Relaxed structures from a DFT study of a Si dangling bond (backed by two O and one Si) near the interface of SiO2 on Si(110)

They can include metastable forms and reference structures, such as a clean host or a free molecule. Learned potentials proposed many of the starting structures, and made any amorphous part.

A reaction's end (H7O74Si152, net moment 1 μB), relaxed in HSE06:
233
Lattice="10.8886 0 0 0 11.5491 0 -0.1241 0.8352 31.0585" pbc="T T T"
Si 1.518 4.082 0.541
Si 1.524 0.309 0.641
Si 7.936 2.153 0.653
Si 2.861 6.03 0.703
Si 7.963 6.077 0.651
Si 1.447 7.893 0.675
Si 2.738 9.859 0.73
Si 2.916 2.2 0.791
Si 8.063 9.927 0.818
Si 6.625 0.211 0.854
Si 6.683 4.127 0.869
Si 6.689 8.027 0.868
Si 0.03 4.108 2.439
Si 0.019 0.289 2.504
Si 9.51 2.191 2.452
Si 9.526 6.034 2.456
Si -0.001 7.953 2.55
Si 9.546 9.902 2.625
Si 4.074 6.034 2.715
Si 4.002 9.877 2.714
Si 5.348 0.246 2.783
Si 4.064 2.207 2.806
Si 5.409 4.118 2.798
Si 5.386 7.987 2.786
Si 1.3 0.275 4.512
Si 8.19 2.189 4.459
Si 1.292 4.122 4.475
Si 8.196 6.037 4.46
Si 1.302 7.958 4.529
Si 6.826 0.264 4.585
Si 2.639 2.202 4.624
Si 6.846 4.117 4.607
Si 2.657 6.038 4.566
Si 6.836 7.963 4.604
Si 2.639 9.89 4.591
Si 8.188 9.893 4.56
Si 9.507 2.191 6.42
Si 10.855 4.121 6.423
Si 9.504 6.045 6.426
Si 5.429 0.271 6.479
Si 10.861 0.269 6.456
Si 4.064 2.198 6.492
Si 5.438 4.118 6.49
Si 4.065 6.038 6.461
Si 5.431 7.964 6.492
Si 10.861 7.963 6.467
Si 4.063 9.892 6.472
Si 9.514 9.891 6.49
Si 8.141 2.194 8.347
Si 1.344 4.12 8.346
Si 1.352 0.268 8.373
Si 6.781 0.269 8.398
Si 2.707 2.196 8.402
Si 6.784 4.119 8.406
Si 2.711 6.042 8.382
Si 8.137 6.047 8.352
Si 1.353 7.966 8.378
Si 6.778 7.968 8.417
Si 2.713 9.892 8.4
Si 8.138 9.892 8.396
Si 4.062 2.195 10.319
Si 9.512 2.192 10.263
Si -0.022 4.124 10.266
Si 5.423 4.12 10.321
Si 4.068 6.046 10.306
Si 9.509 6.05 10.266
Si -0.01 7.969 10.3
Si 5.426 7.971 10.344
Si 4.066 9.892 10.331
Si 9.516 9.889 10.301
Si -0.017 11.816 10.293
Si 5.422 11.818 10.314
Si 2.685 2.194 12.221
Si 8.147 2.191 12.183
Si 1.341 4.131 12.189
Si 6.794 4.123 12.227
Si 2.707 6.05 12.217
Si 8.151 6.051 12.19
Si 1.345 7.973 12.234
Si 8.164 9.892 12.224
Si 1.338 11.81 12.225
Si 6.796 11.807 12.218
Si 6.792 7.979 12.267
Si 2.707 9.895 12.256
Si 4.078 2.179 14.108
Si 9.536 2.192 14.072
Si -0.018 4.125 14.105
Si 5.418 4.11 14.138
Si 4.088 6.066 14.124
Si 9.509 6.06 14.102
Si 5.427 11.817 14.129
Si -0.01 7.972 14.164
Si 5.425 7.99 14.201
Si 4.045 9.898 14.205
Si 9.508 9.883 14.155
Si -0.017 11.811 14.151
Si 1.466 4.103 15.933
Si 2.774 2.16 16.043
Si 8.232 2.203 16
Si 6.803 4.094 16.033
Si 2.713 6.066 16.015
Si 8.086 6.054 15.968
Si 8.089 9.896 16.037
Si 6.818 11.858 16.019
Si 1.291 7.963 16.136
Si 2.666 9.891 16.147
Si 1.329 11.843 16.09
Si 6.709 7.983 16.187
Si 0.18 4.183 17.833
Si 9.509 5.93 17.793
Si 9.649 2.318 17.904
Si 5.487 11.808 17.942
Si 4.137 2.179 17.97
Si 5.468 4.107 17.98
Si 4.031 5.975 17.951
Si 10.666 7.959 18
Si 9.413 9.96 17.951
Si -0.038 11.805 18.03
Si 5.266 7.942 18.148
Si 4.017 10.004 18.102
O 8.602 2.747 19.107
O 8.585 5.498 19.095
H 3.248 2.174 19.168
O 1.006 4.312 19.268
O 3.106 5.901 19.307
O 8.525 10.104 19.339
O 6.412 11.699 19.303
O 6.377 4.11 19.365
O 0.849 11.567 19.398
O 3.224 10.441 19.491
O 6.028 7.679 19.604
Si 7.961 4.122 19.678
Si 1.903 5.301 20.188
Si 7.407 10.844 20.231
Si 0.356 7.937 20.275
Si 1.844 10.675 20.318
O 1.325 9.182 20.631
O 1.034 6.537 20.758
Si 6.052 8.2 21.126
O 6.655 9.701 21.091
O 8.306 4.109 21.232
O 8.051 11.888 21.29
O 2.471 4.489 21.447
O 1.983 11.472 21.707
O 4.579 8.283 21.8
O 6.896 7.205 22.11
O 4.927 3.998 22.344
O 3.088 2.106 22.377
H 10.109 11.174 22.401
Si 3.338 3.693 22.52
O 10.409 10.283 22.585
Si 8.721 4.609 22.687
Si 7.653 0.854 22.772
O 6.559 2.02 22.77
O 9.133 6.182 22.754
H 9.61 9.762 22.753
Si 2.08 0.976 22.928
O 9.966 3.749 23.227
Si 8.025 7.243 23.284
O 0.67 1.666 23.372
Si 6.06 3.433 23.362
Si 4.385 8.375 23.407
O 9.01 1.313 23.497
O 7.358 4.378 23.549
O 8.327 8.847 23.451
O 7.016 11.177 23.571
O 3.164 9.32 23.801
Si 10.198 2.313 23.938
O 2.924 4.058 24.049
O 4.08 6.893 23.997
O 5.762 8.955 24.056
H 0.295 10.073 24.055
Si 7.165 9.726 24.219
O 2.649 11.786 24.246
O 5.338 3.292 24.81
O 7.794 6.822 24.842
Si 2.364 10.29 24.83
O 0.801 9.96 24.889
Si 3.891 3.81 25.335
O 10.1 2.533 25.545
Si 3.577 6.704 25.53
O 1.978 6.925 25.633
O 7.572 9.943 25.759
O 10.251 7.117 25.931
O 9.017 4.856 26.12
O 4.006 5.243 26.078
Si 8.779 6.454 26.085
O 3.27 2.689 26.297
O 2.925 10.09 26.337
H 6.603 12.246 26.296
O 4.33 7.847 26.373
Si 9.459 3.431 26.737
Si 0.78 7.052 26.703
Si 6.766 10.889 26.818
Si 4.072 9.261 27.11
O 5.351 10.207 27.08
O 8.15 2.775 27.44
O 8.096 7.022 27.431
O 1.397 1.311 27.597
Si 2.665 2.295 27.73
O 0.869 5.797 27.701
O 1.007 8.322 27.66
O 10.5 3.599 27.963
O 7.527 10.918 28.235
O 9.904 12.035 28.387
O 2.189 3.652 28.476
O 9.704 9.436 28.533
O 3.761 1.51 28.625
Si 0.805 4.479 28.597
O 7.402 4.935 28.733
O 3.832 8.845 28.658
Si 7.474 3.341 28.801
Si 7.404 6.532 28.798
Si 0.581 12.118 28.772
O 5.951 2.837 28.889
O 5.89 7.099 28.884
Si 0.382 9.182 28.852
O 1.143 10.61 28.935
Si 8.963 10.822 28.91
Si 4.811 2.065 29.715
Si 4.75 7.956 29.655
O 8.319 2.906 30.125
O 8.28 6.978 30.099
O 0.719 1.322 30.199
O 0.57 4.842 30.157
O 0.514 8.5 30.309
O 3.766 6.961 30.468
O 8.847 10.894 30.512
O 5.517 0.896 30.577
O 4.003 3.038 30.72
O 5.515 8.963 30.657
H 3.559 10.698 30.652
H 5.6 5.014 30.797

A reaction's end (H7O74Si152, net moment 1 μB), relaxed in HSE06:
233
Lattice="10.8886 0 0 0 11.5491 0 -0.1241 0.8352 31.0585" pbc="T T T"
Si 1.527 4.101 0.545
Si 1.508 0.318 0.643
Si 7.961 6.088 0.648
Si 7.93 2.168 0.651
Si 2.871 6.053 0.692
Si 1.441 7.903 0.694
Si 2.729 9.871 0.734
Si 2.91 2.205 0.786
Si 8.06 9.933 0.824
Si 6.626 0.221 0.855
Si 6.677 4.14 0.868
Si 6.685 8.038 0.871
Si 9.509 2.207 2.45
Si 0.033 4.123 2.442
Si 0.015 0.304 2.511
Si 9.523 6.046 2.457
Si -0.004 7.964 2.565
Si 9.546 9.914 2.629
Si 4.076 6.046 2.71
Si 4 9.889 2.714
Si 5.348 0.257 2.783
Si 4.059 2.216 2.803
Si 5.407 4.128 2.8
Si 5.385 7.998 2.789
Si 1.3 0.288 4.516
Si 8.191 2.203 4.459
Si 1.292 4.134 4.478
Si 8.195 6.049 4.461
Si 1.304 7.97 4.538
Si 6.827 0.278 4.585
Si 2.639 2.214 4.625
Si 6.844 4.128 4.608
Si 2.658 6.05 4.564
Si 6.837 7.976 4.605
Si 2.64 9.903 4.593
Si 8.187 9.906 4.562
Si 9.508 2.204 6.421
Si 10.856 4.134 6.426
Si 9.504 6.058 6.427
Si 5.432 0.284 6.48
Si 10.861 0.282 6.458
Si 4.066 2.211 6.492
Si 5.439 4.13 6.492
Si 4.066 6.05 6.461
Si 5.432 7.977 6.494
Si 10.861 7.975 6.474
Si 4.065 9.905 6.474
Si 9.515 9.904 6.492
Si 1.347 4.133 8.349
Si 1.354 0.28 8.373
Si 6.783 0.282 8.399
Si 2.709 2.209 8.402
Si 8.143 2.207 8.35
Si 6.786 4.132 8.408
Si 2.714 6.054 8.384
Si 8.139 6.06 8.353
Si 1.356 7.979 8.384
Si 6.779 7.981 8.42
Si 2.716 9.905 8.403
Si 8.14 9.904 8.399
Si -0.013 0.279 10.293
Si 5.425 0.281 10.316
Si 4.066 2.207 10.319
Si 9.517 2.206 10.265
Si -0.017 4.138 10.269
Si 5.426 4.133 10.323
Si 4.07 6.059 10.309
Si 9.513 6.064 10.265
Si -0.006 7.982 10.306
Si 5.429 7.984 10.348
Si 4.068 9.905 10.335
Si 9.519 9.902 10.305
Si 2.688 2.206 12.218
Si 8.154 2.205 12.184
Si 1.345 4.143 12.193
Si 6.801 4.136 12.225
Si 2.71 6.064 12.224
Si 8.157 6.064 12.188
Si 1.347 7.986 12.244
Si 8.168 9.903 12.23
Si 1.341 11.822 12.223
Si 6.804 11.82 12.216
Si 6.796 7.991 12.271
Si 2.71 9.907 12.263
Si 4.086 2.193 14.1
Si 9.536 2.205 14.08
Si -0.013 4.134 14.111
Si 5.422 4.123 14.131
Si 4.095 6.078 14.129
Si 9.514 6.066 14.099
Si -0.014 11.825 14.148
Si 5.432 11.832 14.122
Si -0.01 7.984 14.172
Si 5.434 8.003 14.209
Si 4.055 9.913 14.209
Si 9.511 9.9 14.164
Si 1.47 4.109 15.94
Si 2.788 2.174 16.035
Si 8.227 2.218 16.008
Si 6.79 4.105 16.035
Si 2.72 6.071 16.022
Si 8.079 6.059 15.952
Si 8.089 9.919 16.046
Si 6.809 11.873 16.021
Si 1.306 7.975 16.132
Si 1.35 11.859 16.07
Si 6.722 7.994 16.199
Si 2.681 9.905 16.155
Si 0.191 4.173 17.845
Si 9.486 5.888 17.774
Si 9.645 2.326 17.913
Si 9.439 10.041 17.938
Si 5.484 11.812 17.95
Si 4.133 2.183 17.973
Si 5.46 4.11 17.99
Si 4.025 5.986 17.969
Si 10.599 7.975 17.991
Si 0 11.857 18.006
Si 4.025 9.997 18.125
Si 5.285 7.938 18.156
H 8.984 7.692 18.287
O 8.607 2.703 19.138
O 8.613 5.43 19.091
H 3.233 2.179 19.163
O 1.004 4.326 19.281
O 3.078 5.945 19.313
O 6.442 11.711 19.289
O 6.381 4.087 19.363
O 8.61 10.18 19.378
O 0.9 11.626 19.364
O 3.219 10.398 19.52
O 6.074 7.659 19.591
Si 7.96 4.081 19.7
Si 1.881 5.335 20.2
Si 7.432 10.885 20.243
Si 0.289 7.939 20.255
Si 1.824 10.682 20.304
O 1.201 9.225 20.587
O 0.982 6.563 20.746
H 9.278 8.865 20.74
O 9.764 8.09 21.043
Si 6.128 8.179 21.114
O 6.706 9.69 21.052
O 8.264 4.093 21.258
O 8.047 11.914 21.32
O 2.466 4.541 21.464
O 1.923 11.429 21.723
O 4.656 8.236 21.796
O 7.002 7.208 22.084
O 2.998 2.104 22.335
O 4.9 3.938 22.356
Si 3.302 3.679 22.517
Si 8.692 4.556 22.725
Si 7.651 0.807 22.824
O 6.553 1.979 22.822
O 9.181 6.095 22.823
Si 2.031 0.954 22.926
O 9.914 3.651 23.236
Si 8.142 7.261 23.255
O 0.643 1.619 23.422
Si 6.035 3.392 23.387
Si 4.459 8.33 23.401
O 8.424 8.859 23.458
O 8.97 1.23 23.626
O 7.321 4.35 23.581
O 6.968 11.116 23.561
O 3.232 9.293 23.762
Si 10.165 2.242 23.985
O 4.09 6.863 23.997
O 2.894 4.033 24.052
O 5.833 8.875 24.065
Si 7.23 9.681 24.212
O 2.669 11.776 24.227
H 0.403 9.177 24.58
O 0.803 10.045 24.606
Si 2.396 10.264 24.748
O 5.301 3.269 24.832
O 7.851 6.846 24.825
Si 3.855 3.794 25.342
Si 3.586 6.7 25.531
O 10.111 2.52 25.588
O 1.987 6.972 25.639
O 7.611 9.927 25.76
O 10.285 7.146 25.944
O 9.064 4.874 26.129
O 3.965 5.23 26.085
Si 8.804 6.468 26.076
H 6.688 0.709 26.285
O 3.227 2.682 26.312
O 2.878 10.029 26.281
O 4.354 7.836 26.37
Si 0.804 7.034 26.735
Si 9.463 3.438 26.753
Si 6.783 10.887 26.783
O 5.322 10.265 26.957
Si 4.079 9.273 27.061
O 8.136 2.802 27.439
O 8.117 7.023 27.427
O 1.376 1.292 27.615
Si 2.646 2.273 27.748
O 0.907 5.756 27.687
O 1.01 8.299 27.704
O 10.485 3.597 28
O 7.491 10.866 28.234
O 9.872 12.015 28.383
O 2.177 3.618 28.521
O 9.69 9.417 28.533
O 3.755 1.491 28.631
Si 0.804 4.462 28.619
O 3.87 8.901 28.625
O 7.371 4.953 28.735
Si 7.456 3.359 28.8
Si 7.408 6.55 28.791
Si 0.546 12.108 28.785
O 5.938 2.84 28.885
O 5.901 7.138 28.875
Si 0.363 9.171 28.879
Si 8.933 10.797 28.905
O 1.118 10.602 28.951
Si 4.757 7.996 29.638
Si 4.807 2.059 29.714
O 8.305 2.925 30.121
O 8.283 6.986 30.097
O 0.677 1.313 30.211
O 0.569 4.867 30.167
O 0.487 8.502 30.34
O 3.753 7.009 30.44
O 8.828 10.88 30.507
O 5.522 0.898 30.576
O 4.001 3.032 30.721
O 5.514 8.989 30.659
H 3.546 10.707 30.651
H 5.587 5.03 30.802
